Relaxed point defects in SnSe2 (Fd-3m)

Each is one defect in a periodic cell, named by the atoms that it adds and removes. Nearby atoms may have rearranged, and its site needn't be the most stable one. Unless it was free, the lattice is the bulk crystal's, which may come from another functional.

One Se vacancy (Se31Sn16, charge +2), relaxed in r2SCAN+rVV10:
47
Lattice="0 10.8437 0 -10.8437 0 0 0 0 10.8437" pbc="T T T"
Se -5.442 2.707 0.05
Se -0.003 2.687 0.009
Se -2.717 5.391 0.002
Se -5.448 8.123 0.005
Se -8.154 10.839 0.01
Se -8.133 5.398 0.054
Se -10.833 0.008 2.673
Se -5.455 0.04 2.73
Sn -5.13 2.679 2.705
Se -2.564 2.725 2.706
Se -5.512 5.327 2.685
Se -10.803 5.388 2.732
Sn -8.162 5.708 2.71
Se -2.739 8.104 2.688
Sn -0.036 8.157 2.694
Se -8.117 8.276 2.707
Sn -2.685 10.805 2.692
Se -2.718 0.004 5.391
Se -8.128 0.062 5.391
Se -10.774 2.714 5.389
Se -5.484 2.693 5.37
Se -8.146 5.355 5.374
Sn -5.399 5.44 5.445
Se -2.712 5.417 5.395
Se -10.836 8.125 5.393
Se -5.423 8.127 5.397
Sn -2.708 8.133 5.405
Sn -0.009 10.834 5.397
Sn -8.134 2.704 5.724
Se -5.441 0.007 8.113
Se -2.744 2.695 8.097
Sn -0.039 2.695 8.149
Se -10.831 5.401 8.115
Se -5.434 5.405 8.139
Sn -2.71 5.418 8.123
Se -8.147 8.09 8.098
Sn -5.424 8.129 8.125
Se -2.715 8.127 8.108
Sn -8.147 10.794 8.15
Se -0.01 10.83 8.12
Se -8.127 2.71 8.284
Se -2.725 -0.001 10.831
Sn -2.7 2.697 10.797
Sn -0.01 5.402 10.831
Se -10.838 8.115 10.834
Sn -8.141 8.14 10.799
Sn -5.439 10.831 10.829

One Se vacancy (Se31Sn16, charge +1, atomic moments summing to 0.6 μB), loosely relaxed in r2SCAN+rVV10:
47
Lattice="0 10.8437 0 -10.8437 0 0 0 0 10.8437" pbc="T T T"
Se -0.001 2.656 0.014
Se -2.734 5.396 0.001
Se -8.182 10.835 0.009
Se -5.431 2.724 0.05
Se -8.118 5.404 0.051
Se -10.837 0.004 2.65
Se -5.451 0.047 2.742
Sn -5.161 2.696 2.722
Se -2.591 2.723 2.706
Se -10.795 5.39 2.741
Se -5.484 5.357 2.66
Sn -8.145 5.681 2.723
Se -2.738 8.1 2.69
Sn -0.035 8.153 2.687
Se -8.114 8.251 2.711
Sn -2.688 10.802 2.688
Se -2.727 0 5.39
Se -8.109 0.072 5.393
Se -10.767 2.731 5.397
Se -5.469 2.67 5.4
Se -8.17 5.371 5.4
Sn -5.402 5.438 5.433
Se -2.69 5.418 5.399
Se -10.841 8.113 5.389
Se -5.423 8.149 5.397
Sn -2.711 8.13 5.411
Sn -0.002 10.838 5.387
Sn -8.12 2.719 5.725
Se -5.446 0.005 8.1
Se -2.752 2.694 8.088
Se -10.832 5.397 8.099
Se -5.426 5.412 8.15
Sn -2.708 5.421 8.122
Se -8.144 8.088 8.094
Sn -5.416 8.13 8.12
Se -2.704 8.133 8.115
Sn -8.152 10.791 8.149
Se -0.016 10.827 8.123
Sn -0.049 2.691 8.153
Se -8.134 2.706 8.286
Se -2.721 0.004 10.827
Sn -2.698 2.702 10.792
Sn -0.009 5.388 10.828
Se -10.839 8.117 10.825
Sn -8.141 8.137 10.798
Se -5.448 8.108 10.841
Sn -5.45 10.833 10.83

One Sn vacancy (Se32Sn15, charge -4), loosely relaxed in r2SCAN+rVV10:
47
Lattice="0 10.8437 0 -10.8437 0 0 0 0 10.8437" pbc="T T T"
Se -5.392 2.671 0.037
Sn -10.84 5.424 0
Se -8.165 5.442 0.028
Sn -8.147 8.142 0.003
Se -0.012 8.169 0.009
Se -2.677 10.837 0.013
Se -5.414 5.427 2.421
Se -5.41 0.022 2.697
Se -8.141 2.709 2.713
Se -2.669 2.697 2.693
Se -10.823 5.427 2.704
Se -2.728 8.111 2.673
Sn -0.015 8.116 2.732
Se -8.142 8.182 2.701
Sn -2.722 10.824 2.736
Se 0.001 10.837 2.68
Sn -5.415 2.838 2.822
Sn -8.005 5.435 2.814
Se -8.151 0.048 5.412
Se -5.4 2.605 5.415
Se -10.788 2.693 5.416
Sn -7.998 2.842 5.431
Se -8.228 5.44 5.408
Se -2.614 5.407 5.433
Sn -2.839 8.005 5.407
Se -0.048 8.146 5.425
Se -5.436 8.238 5.428
Se -2.694 10.8 5.429
Sn 0 10.842 5.419
Sn -2.833 5.408 8.028
Sn -5.427 8.01 8.022
Sn -8.117 0.022 8.105
Sn -10.823 2.729 8.109
Se -2.696 2.66 8.14
Se -0.015 5.417 8.14
Se -8.174 8.149 8.148
Se -2.7 8.132 8.125
Se -5.429 10.827 8.136
Se -10.839 0.007 8.157
Se -8.11 2.735 8.165
Se -5.424 5.42 8.417
Se -8.166 0.007 10.828
Se -10.828 2.681 10.832
Sn -2.693 2.702 10.838
Se -2.671 5.402 10.813
Se -5.447 8.165 10.808
Sn -5.421 10.84 10.839

One Sn vacancy (Se32Sn15, charge -2, atomic moments summing to 1.3 μB), loosely relaxed in r2SCAN+rVV10:
47
Lattice="0 10.8437 0 -10.8437 0 0 0 0 10.8437" pbc="T T T"
Sn -5.416 0.003 0
Sn -2.694 2.69 0.001
Sn -10.84 5.425 -0.001
Se -2.636 5.402 0.044
Se -5.436 8.206 0.045
Se -0.005 8.167 0.022
Se -2.674 10.833 0.019
Se -5.401 5.44 2.316
Se -8.148 2.692 2.635
Se -10.837 0.006 2.716
Sn -2.724 0.006 2.728
Se -2.68 2.721 2.707
Sn -5.418 2.86 2.725
Sn -7.981 5.422 2.727
Sn -10.839 8.119 2.731
Se -8.124 8.159 2.703
Se -5.411 0.088 2.768
Se -10.753 5.433 2.767
Se -2.704 8.141 2.754
Sn -8.15 2.692 5.34
Sn -10.843 -0.001 5.42
Se -0.02 2.712 5.386
Se -5.52 2.97 5.393
Se -7.871 5.322 5.395
Se -2.969 5.524 5.447
Se -5.318 7.874 5.448
Se -8.13 10.823 5.387
Se -2.711 0.023 5.451
Se -10.818 8.131 5.454
Sn -2.687 8.154 5.499
Se -8.135 2.705 8.084
Se -2.715 2.684 8.139
Sn -0.001 2.724 8.109
Sn -2.858 5.421 8.115
Se -0.086 5.411 8.074
Sn -5.423 7.985 8.116
Se -8.16 8.125 8.135
Sn -8.117 10.84 8.111
Se -5.43 10.757 8.076
Se -0.005 10.837 8.123
Se -2.693 8.151 8.203
Se -5.437 5.405 8.525
Se -8.158 0.008 10.82
Se -5.407 2.643 10.796
Se -10.838 2.684 10.818
Se -8.2 5.439 10.798
Sn -8.148 8.151 10.841

One Sn vacancy (Se32Sn15, charge -3, atomic moments summing to 0.6 μB), relaxed in r2SCAN+rVV10:
47
Lattice="0 10.8437 0 -10.8437 0 0 0 0 10.8437" pbc="T T T"
Sn -2.667 2.669 0.001
Se -2.655 5.385 0.011
Sn 0.001 5.421 -0.001
Se -5.452 8.185 0.015
Se -0.029 8.165 0.012
Se -2.679 10.809 0.011
Se -5.401 5.441 2.373
Se -5.427 0.049 2.731
Se -8.114 2.726 2.685
Se -2.641 2.712 2.693
Se -10.793 5.415 2.734
Se -2.724 8.12 2.729
Sn -0.005 8.101 2.732
Se -8.132 8.2 2.689
Sn -2.741 10.839 2.731
Se -0.015 10.826 2.698
Sn -5.385 2.853 2.757
Sn -7.989 5.456 2.757
Sn -10.84 0.003 5.42
Se -8.129 0.04 5.412
Se -10.803 2.714 5.408
Sn -8.018 2.825 5.396
Se -5.386 2.765 5.387
Se -2.763 5.381 5.447
Se -8.078 5.456 5.387
Se -0.044 8.136 5.43
Se -2.706 10.797 5.429
Sn -2.826 8.015 5.456
Se -5.459 8.08 5.451
Se -10.823 0.016 8.142
Sn -8.097 0.008 8.109
Sn -10.831 2.742 8.105
Se -8.113 2.726 8.123
Sn -2.856 5.399 8.079
Se -0.052 5.428 8.108
Sn -5.445 7.988 8.082
Se -8.19 8.134 8.147
Se -5.411 10.792 8.105
Se -2.705 2.655 8.151
Se -2.717 8.127 8.165
Se -5.442 5.4 8.467
Se -8.169 0.039 10.829
Se -10.808 2.676 10.825
Se -5.383 2.654 10.824
Se -8.187 5.462 10.824
Sn -8.169 8.179 10.841
Sn -5.424 10.841 10.841

One Sn vacancy (Se32Sn15, charge -1, atomic moments summing to 1.9 μB), relaxed in r2SCAN+rVV10:
47
Lattice="0 10.8437 0 -10.8437 0 0 0 0 10.8437" pbc="T T T"
Se -2.694 0.009 0.007
Se -2.682 5.417 0.024
Se -10.832 8.148 0.007
Se -5.424 8.16 0.024
Se -5.415 5.427 2.431
Se -8.155 2.686 2.643
Se -10.837 0.005 2.71
Se -5.423 0.037 2.741
Sn -2.717 0.012 2.716
Se -2.704 2.728 2.705
Sn -5.434 2.798 2.739
Se -10.805 5.419 2.741
Sn -8.044 5.408 2.739
Sn -10.83 8.125 2.716
Se -8.114 8.138 2.705
Se -2.695 8.147 2.75
Sn -10.842 0 5.421
Se -2.711 0.017 5.437
Sn -8.144 2.698 5.352
Se -0.011 2.712 5.403
Se -5.498 2.883 5.398
Se -7.959 5.344 5.399
Se -2.878 5.505 5.447
Se -5.337 7.963 5.447
Se -10.825 8.131 5.437
Se -8.13 10.832 5.403
Sn -2.691 8.151 5.482
Se -8.142 2.699 8.085
Se -2.724 2.7 8.135
Sn -0.009 2.719 8.124
Sn -2.793 5.43 8.106
Se -0.031 5.424 8.098
Sn -5.413 8.05 8.106
Se -8.142 8.117 8.135
Sn -8.123 10.833 8.124
Se -5.418 10.812 8.099
Se -0.004 10.838 8.132
Se -2.69 8.152 8.191
Se -5.423 5.419 8.412
Sn -5.418 -0.001 10.842
Se -5.417 2.684 10.82
Sn -2.71 2.712 10.842
Se -0.008 2.7 10.833
Se -8.158 5.426 10.821
Sn 0.001 5.424 10.842
Sn -8.13 8.133 10.841
Se -8.142 10.835 10.832

One interstitial Sn atom (Se32Sn17, charge +4), relaxed in r2SCAN+rVV10:
49
Lattice="0 10.8437 0 -10.8437 0 0 0 0 10.8437" pbc="T T T"
Se -8.142 0.014 0.009
Se -2.702 0.022 0.02
Se -5.401 2.72 0.019
Se -5.408 8.123 0.008
Se -0.022 2.735 0.095
Se -2.688 5.401 0.094
Se -2.81 2.614 2.647
Se -10.728 5.54 2.59
Se -5.416 0.006 2.731
Se -0.007 0.097 2.717
Se -8.23 2.733 2.733
Sn -5.591 2.697 2.698
Sn -7.958 5.445 2.687
Se -5.327 5.416 2.717
Se -2.689 8.038 2.731
Se -8.131 8.136 2.701
Sn -10.822 8.31 2.686
Sn -2.726 10.677 2.699
Sn -1.33 4.092 4.041
Se -8.153 0.02 5.413
Se -2.692 0.061 5.402
Sn -8.001 2.699 5.433
Se -5.362 2.731 5.401
Se -8.231 5.4 5.397
Sn -5.592 5.434 5.435
Se -0.022 8.035 5.397
Se -5.402 8.113 5.413
Sn -2.723 8.265 5.431
Sn -10.833 10.674 5.435
Se -10.782 2.611 5.52
Se -2.811 5.484 5.519
Se -0.008 5.414 8.034
Se -5.402 0.02 8.113
Se -0.021 0.005 8.126
Se -8.154 2.719 8.111
Se -2.692 2.73 8.072
Se -5.417 5.401 8.126
Se -8.142 8.123 8.12
Se -2.703 8.112 8.11
Sn -5.439 8.154 8.149
Sn -8.112 10.826 8.149
Sn -10.833 2.696 8.3
Sn -2.726 5.433 8.298
Sn -2.722 2.7 10.711
Sn -10.821 5.446 10.664
Se -8.13 5.43 10.839
Se -10.835 8.137 10.839
Sn -8.106 8.16 10.816
Sn -5.439 10.827 10.823

One interstitial Sn atom (Se32Sn17, charge +2), loosely relaxed in r2SCAN+rVV10:
49
Lattice="0 10.8437 0 -10.8437 0 0 0 0 10.8437" pbc="T T T"
Sn 0.001 -0.001 0
Se -5.489 2.723 0.002
Se -0.055 2.732 0.013
Se -8.12 5.358 0.009
Se -8.109 10.79 0.015
Se -10.817 0.026 2.719
Se -8.158 2.678 2.731
Sn -5.456 2.714 2.729
Se -2.726 2.722 2.684
Sn -8.121 5.38 2.735
Se -5.412 5.421 2.693
Se -0.016 5.404 2.721
Se -8.123 8.11 2.673
Se -2.67 8.175 2.677
Se -5.441 10.817 2.719
Sn -2.77 0.025 2.764
Sn -10.818 8.075 2.772
Sn -10.843 0.002 5.42
Se -2.712 0.015 5.433
Sn -8.133 2.709 5.43
Se -5.435 2.689 5.429
Se -0.02 2.714 5.396
Se -8.152 5.407 5.436
Sn -5.425 5.416 5.41
Se -2.698 5.431 5.402
Se -10.82 8.132 5.441
Se -5.404 8.142 5.412
Sn -2.707 8.128 5.404
Se -8.129 10.823 5.4
Se -5.396 0.031 8.112
Sn -0.023 2.77 8.066
Se -10.815 5.44 8.113
Se -5.418 5.426 8.127
Sn -2.709 5.454 8.102
Se -8.123 8.112 8.143
Sn -5.393 8.137 8.113
Se -2.691 8.158 8.104
Sn -8.067 10.809 8.067
Se -0.019 10.818 8.118
Se -8.173 2.659 8.156
Se -2.72 2.725 8.156
Se -2.735 0.049 10.816
Sn -2.825 2.818 10.841
Sn -0.003 5.42 10.839
Se -2.729 5.482 10.829
Sn -8.014 8.02 10.83
Se -10.783 8.105 10.821
Se -5.35 8.116 10.84
Sn -5.422 10.841 10.838

Sn in place of one Se atom (Se31Sn17, charge -2), relaxed in r2SCAN+rVV10:
48
Lattice="0 10.8437 0 -10.8437 0 0 0 0 10.8437" pbc="T T T"
Se -8.171 0.022 0.024
Sn -5.412 0.028 0.034
Se -10.82 2.673 0.016
Se -5.542 2.764 0.007
Sn -10.811 5.432 0.03
Se -2.685 5.46 0.068
Se -5.384 8.153 0.068
Sn -9.026 1.828 1.856
Se -0.008 10.828 2.65
Se -5.33 5.504 2.704
Sn -10.842 8.021 2.716
Se -2.724 8.119 2.704
Sn -2.812 10.842 2.716
Se -5.525 0.013 2.768
Se -2.58 2.746 2.754
Sn -5.187 2.78 2.773
Se -10.84 5.313 2.763
Sn -8.064 5.633 2.769
Se -8.092 8.245 2.756
Se -8.062 0.022 5.299
Se -10.815 2.775 5.287
Sn -10.796 0.037 5.41
Se -2.672 0.071 5.436
Se -2.644 5.44 5.428
Se -10.771 8.164 5.436
Se -5.402 8.202 5.425
Se -5.348 2.717 5.504
Se -8.123 5.493 5.509
Sn -5.36 5.485 5.46
Sn -2.67 8.172 5.455
Sn -8.063 2.777 5.701
Sn -0.018 2.711 8.011
Sn -8.134 10.83 8.022
Se -2.745 2.697 8.082
Se -8.147 8.108 8.086
Se -0.022 10.818 8.108
Se -5.407 0.082 8.163
Se -10.766 5.441 8.162
Se -5.403 5.442 8.176
Sn -2.669 5.459 8.164
Sn -5.385 8.178 8.163
Se -2.651 8.193 8.18
Se -8.1 2.741 8.304
Sn -2.818 2.728 10.827
Se -8.077 5.303 10.834
Sn -8.114 8.021 10.832
Se -0.014 8.129 10.826
Se -2.714 10.826 10.827
